Relaxed surfaces of ClK3TeSeS (Pm)

Miller indices refer to the conventional cell with roughly a = 6.4 Å, b = 5.7 Å, c = 6.2 Å, beta = 102.7°. A slab's termination, or an adsorbate's site, needn't be the most stable one. Unless it was free, the lattice is the bulk crystal's, which may come from another functional.

A (10-1) slab (3 Cl, 9 K, 3 S, 3 Se and 3 Te atoms), relaxed in r2SCAN+rVV10 with the first 9 atoms held:
21
Lattice="5.6497 0 0 0 7.9235 0 0 0 29.8416" pbc="T T F"
K 0 2.32 12.159
K 0 6.327 12.731
S 2.825 0.565 12.969
Te 2.825 6.958 14.814
Cl 0 3.879 14.935
K 2.825 3.057 14.952
Se 2.825 0.462 16.914
K 0 6.2 17.11
K 0 2.283 17.683
S 2.825 4.091 8.039
K 0 2.736 8.095
K 2.825 6.906 9.721
Cl 0 0.059 9.797
Te 2.825 2.913 10.12
Se 2.825 4.626 11.99
S 2.825 4.551 17.898
Te 2.825 2.886 19.629
K 2.825 6.816 20.049
Cl 0 7.883 19.976
K 0 2.498 21.751
Se 2.825 4.047 21.884

A (001) slab (6 Cl, 18 K, 6 S, 6 Se and 6 Te atoms), relaxed in r2SCAN+rVV10 with the first 24 atoms held:
42
Lattice="8.4551 0 0 0.905 8.4065 0 0 0 34.2698" pbc="T T F"
Se 7.203 2.672 12.175
Se 3.428 6.875 12.175
K 4.427 3.976 14.017
K 9.107 8.18 14.017
Cl 2.088 1.876 14.502
Cl 6.769 6.079 14.502
K 8.288 3.647 15.16
K 4.513 7.85 15.16
S 5.984 1.577 15.897
S 2.209 5.78 15.897
K 2.965 2.663 17.453
K 7.645 6.866 17.453
Te 6.362 1.917 18.241
Te 2.587 6.12 18.241
Se 8.246 3.61 18.412
Se 4.471 7.813 18.412
K 0.791 0.711 20.253
K 5.471 4.914 20.253
Cl 3.132 2.813 20.739
Cl 7.812 7.017 20.739
K 4.652 0.381 21.396
K 0.877 4.585 21.396
S 7.028 2.515 22.134
S 3.253 6.718 22.134
K 7.948 7.138 8.041
Cl 0.784 0.704 8.249
Cl 5.763 5.176 8.192
K 7.11 2.683 8.92
K 3.429 6.782 8.92
S 4.959 0.47 9.785
S 0.998 4.88 9.785
K 2.046 1.838 10.837
K 6.558 5.89 11.227
Te 5.323 0.971 12.091
Te 1.535 5.189 12.091
K 8.823 7.925 23.437
K 3.807 3.419 23.663
Te 7.399 2.848 24.487
Te 3.623 7.051 24.487
Se 4.711 0.253 24.721
Se 0.756 4.657 24.721
K 6.579 5.909 25.999

A (011) slab (4 Cl, 12 K, 4 S, 4 Se and 4 Te atoms), relaxed in r2SCAN+rVV10 with the first 12 atoms held:
28
Lattice="6.2905 0 0 1.4031 8.4151 0 0 0 31.7542" pbc="T T F"
S 3.591 4.654 12.462
K 3.146 7.944 13.293
Cl 6.29 7.584 13.619
Te 3.083 2.917 14.036
Se 0.55 2.791 14.15
K 5.112 5.398 15.6
K 5.381 0.579 16.154
S 2.188 0.032 16.649
K 1.743 3.322 17.48
Cl 4.886 2.962 17.806
Te 3.083 6.71 18.223
Se 6.84 6.584 18.338
K 0.383 1.148 7.77
S 3.522 1.218 8.383
K 3.132 4.285 9.239
Cl 6.331 3.695 9.308
Te 4.621 7.547 9.51
Se 2.142 7.511 10.171
K 5.081 1.594 11.35
K 6.746 5.22 11.858
K 3.688 0.789 19.736
K 5.381 4.401 20.329
S 2.19 3.855 20.887
K 1.688 7.134 21.519
Cl 4.859 6.735 22.243
Te 1.699 2.048 22.408
Se 5.477 1.736 22.459
K 3.933 4.317 23.64

A (012) slab (4 Cl, 12 K, 4 S, 4 Se and 4 Te atoms), relaxed in r2SCAN+rVV10 with the first 7 atoms held:
28
Lattice="6.2905 0 0 1.4031 12.9062 0 0 0 27.1226" pbc="T T F"
Te 3.083 5.612 13.207
K 6.784 12.047 13.24
Se 6.84 5.529 13.357
K 1.743 2.166 13.604
K 5.112 8.466 13.883
S 3.591 11.69 13.886
Cl 4.886 1.932 14.03
K 6.295 1.591 7.633
S 3.138 1.463 7.73
Cl 6.213 4.551 8.585
K 3.034 4.44 8.678
Te 3.073 1.036 10.092
K 6.647 6.975 10.457
Se 0.605 0.657 10.624
K 3.219 10.407 11.005
S 3.509 6.641 11.064
Cl 6.349 9.795 11.239
K 5.306 3.478 11.403
K 5.325 4.126 15.989
Se 6.908 10.236 16.024
Te 3.13 10.582 15.972
K 1.646 7.154 16.284
S 2.12 3.907 16.519
K 4.15 0.262 16.688
Cl 4.785 6.925 16.962
Te 1.68 2.31 18.288
Se 5.488 2.431 18.794
K 3.687 5.055 19.073

A (100) slab (6 Cl, 18 K, 6 S, 6 Se and 6 Te atoms), relaxed in r2SCAN+rVV10 with the first 22 atoms held:
42
Lattice="8.5313 0 0 1.0485 8.4666 0 0 0 33.9712" pbc="T T F"
K 0.283 0.25 13.917
K 5.073 4.483 13.917
Cl 2.722 2.406 14.419
Cl 7.512 6.639 14.419
K 4.992 0.642 15.045
K 1.251 4.876 15.045
Se 7.361 2.735 15.814
Se 3.619 6.969 15.814
K 1.85 1.635 17.382
K 6.64 5.868 17.382
S 5.022 0.669 18.229
Te 6.819 2.256 18.248
S 1.281 4.902 18.229
Te 3.077 6.49 18.248
K 4.038 3.569 20.054
K 8.828 7.802 20.054
Cl 1.688 1.492 20.556
Cl 6.478 5.725 20.556
K 8.748 3.961 21.182
K 5.006 8.195 21.182
Se 6.326 1.821 21.951
Se 2.585 6.054 21.951
K 1.483 1.311 7.974
Cl 3.683 3.255 8.19
Cl 8.873 7.842 8.405
K 6.035 1.684 8.993
K 2.413 5.783 8.993
Se 8.479 3.682 9.76
Se 4.696 7.962 9.76
K 7.623 6.737 11.04
K 2.931 2.59 11.24
S 6.074 1.645 12.167
Te 7.918 3.184 12.17
S 2.379 5.826 12.167
Te 4.133 7.467 12.17
K 0.674 0.595 23.254
K 5.844 5.165 23.513
Te 5.825 1.314 24.396
S 8.89 3.871 24.406
Te 2.02 5.619 24.396
S 4.934 8.347 24.406
K 2.849 2.518 25.647

A (110) slab (4 Cl, 12 K, 4 S, 4 Se and 4 Te atoms), relaxed in r2SCAN+rVV10 with the first 12 atoms held:
28
Lattice="6.3925 0 0 -1.3808 8.3416 0 0 0 31.6908" pbc="T T F"
Se 2.315 3.628 12.457
K 1.758 0.319 13.251
Cl 5.014 0.688 13.591
S -0.806 5.405 14.093
Te 1.592 5.419 14.106
K 3.849 2.869 15.598
K 4.166 7.578 16.093
Se 0.934 8.143 16.614
K 0.378 4.834 17.407
Cl 3.633 5.204 17.747
S 5.587 1.579 18.25
Te 1.592 1.592 18.262
K -1.055 7.256 7.809
Se 2.132 7.165 8.23
K 1.772 3.985 9.157
Cl 5.074 4.636 9.281
Te 3.097 0.767 9.798
S 0.732 0.767 10.244
K 3.85 6.654 11.411
K 5.516 3.057 11.813
K 2.43 7.404 19.714
K 4.161 3.683 20.194
Se 0.932 4.295 20.778
K 0.291 0.969 21.48
Cl 3.618 1.427 22.189
S 4.257 6.32 22.215
Te 0.23 6.113 22.421
K 2.784 3.938 23.52

A (111) slab (4 Cl, 12 K, 4 S, 4 Se and 4 Te atoms), relaxed in r2SCAN+rVV10 with the first 12 atoms held:
28
Lattice="8.4551 0 0 -2.7311 8.0823 0 0 0 28.5851" pbc="T T F"
Cl 0.904 5.345 11.972
Se 3.201 1.226 13.121
S 5.464 4.458 13.09
K 0.028 2.568 13.241
K 3.246 7.057 13.286
Te 5.086 2.434 14.318
K -0.615 6.385 14.267
Cl 5.584 8.019 15.215
S 1.689 7.132 16.333
Se -0.574 3.899 16.364
K 2.202 1.649 16.529
K 4.708 5.241 16.485
K 7.312 0.923 7.73
Cl 5.009 2.361 8.77
Se 4.313 6.535 9.622
S 0.783 1.774 9.889
K 1.061 7.998 10.198
K 6.9 4.297 10.284
K 3.208 3.663 10.939
Te -2.494 7.835 11.072
K 6.823 0.885 17.601
Te 1.298 5.129 17.614
Cl 4.534 2.626 18.364
S 0.792 1.622 19.417
K 3.613 0.039 19.644
Se 4.276 6.361 19.56
K 6.817 4.152 19.673
Te -2.638 7.917 20.861
